Relaxed crystal structures

PtBe3 (I4/mmm), relaxed in r2SCAN:
{"group": "I4/mmm", "cell": {"a": 3.347, "c": 7.098}, "sites": [["Pt", "2a", 0, 0, 0], ["Be", "2b", 0, 0, 0.5], ["Be", "4d", 0, 0.5, 0.25]]}

Rh5Cu3Be8 (Pm-3m), relaxed in r2SCAN:
{"group": "Pm-3m", "cell": {"a": 5.464}, "sites": [["Rh", "1a", 0, 0, 0], ["Rh", "1b", 0.5, 0.5, 0.5], ["Rh", "3d", 0.5, 0, 0], ["Cu", "3c", 0, 0.5, 0.5], ["Be", "8g", 0.2454, 0.2454, 0.2454]]}

Pd5Cu4Be9 (P4/mmm), relaxed in r2SCAN:
{"group": "P4/mmm", "cell": {"a": 8.256, "c": 2.782}, "sites": [["Pd", "1a", 0, 0, 0], ["Pd", "4j", 0.3287, 0.3287, 0], ["Cu", "4l", 0.3348, 0, 0], ["Be", "1d", 0.5, 0.5, 0.5], ["Be", "4k", 0.1646, 0.1646, 0.5], ["Be", "4o", 0.1581, 0.5, 0.5]]}

RhPd2Au3Be4 (Amm2), relaxed in SCAN:
{"group": "Amm2", "cell": {"a": 3.967, "b": 3.971, "c": 15.613}, "sites": [["Pd", "2a", 0, 0, 0], ["Pd", "2b", 0.5, 0, 0.4994], ["Be", "2b", 0.5, 0, 0.0951], ["Be", "2a", 0, 0, 0.5945], ["Be", "2b", 0.5, 0, 0.912], ["Be", "2a", 0, 0, 0.4103], ["Au", "2a", 0, 0, 0.8191], ["Au", "2b", 0.5, 0, 0.3177], ["Rh", "2a", 0, 0, 0.1765], ["Au", "2b", 0.5, 0, 0.6803]]}

RhPd2Au3Be4 (Amm2), relaxed in r2SCAN:
{"group": "Amm2", "cell": {"a": 3.995, "b": 4.007, "c": 15.712}, "sites": [["Pd", "2a", 0, 0, -0.0001], ["Pd", "2b", 0.5, 0, 0.5], ["Be", "2b", 0.5, 0, 0.0949], ["Be", "2a", 0, 0, 0.5942], ["Be", "2b", 0.5, 0, 0.9134], ["Be", "2a", 0, 0, 0.4114], ["Au", "2a", 0, 0, 0.8188], ["Au", "2b", 0.5, 0, 0.3177], ["Rh", "2a", 0, 0, 0.176], ["Au", "2b", 0.5, 0, 0.6813]]}

Rh7Au5Be10 (Amm2), relaxed in r2SCAN:
{"group": "Amm2", "cell": {"a": 4.001, "b": 4.001, "c": 32.276}, "sites": [["Au", "2a", 0, 0, -0.0001], ["Au", "2b", 0.5, 0, 0.5], ["Be", "2b", 0.5, 0, 0.05], ["Be", "2a", 0, 0, 0.5494], ["Rh", "2a", 0, 0, 0.0872], ["Rh", "2b", 0.5, 0, 0.5874], ["Be", "2b", 0.5, 0, 0.129], ["Be", "2a", 0, 0, 0.6292], ["Rh", "2a", 0, 0, 0.1719], ["Rh", "2b", 0.5, 0, 0.6721], ["Be", "2b", 0.5, 0, 0.2073], ["Be", "2a", 0, 0, 0.7074], ["Au", "2a", 0, 0, 0.259], ["Au", "2b", 0.5, 0, 0.7593], ["Be", "2b", 0.5, 0, 0.3105], ["Be", "2a", 0, 0, 0.8106], ["Rh", "2a", 0, 0, 0.3461], ["Rh", "2b", 0.5, 0, 0.8465], ["Be", "2b", 0.5, 0, 0.3885], ["Be", "2a", 0, 0, 0.8886], ["Rh", "2a", 0, 0, 0.4315], ["Au", "2b", 0.5, 0, 0.9331]]}

Rh7Au5Be10 (R-3m), relaxed in r2SCAN:
{"group": "R-3m", "cell": {"a": 3.948, "c": 58.4}, "sites": [["Au", "3a", 0, 0, 0], ["Au", "6c", 0, 0, 0.6937], ["Be", "6c", 0, 0, 0.3755], ["Au", "6c", 0, 0, 0.0562], ["Be", "6c", 0, 0, 0.7403], ["Rh", "6c", 0, 0, 0.417], ["Be", "6c", 0, 0, 0.0998], ["Rh", "6c", 0, 0, 0.7788], ["Be", "6c", 0, 0, 0.4592], ["Rh", "6c", 0, 0, 0.1395], ["Be", "6c", 0, 0, 0.8199], ["Rh", "3b", 0, 0, 0.5]]}
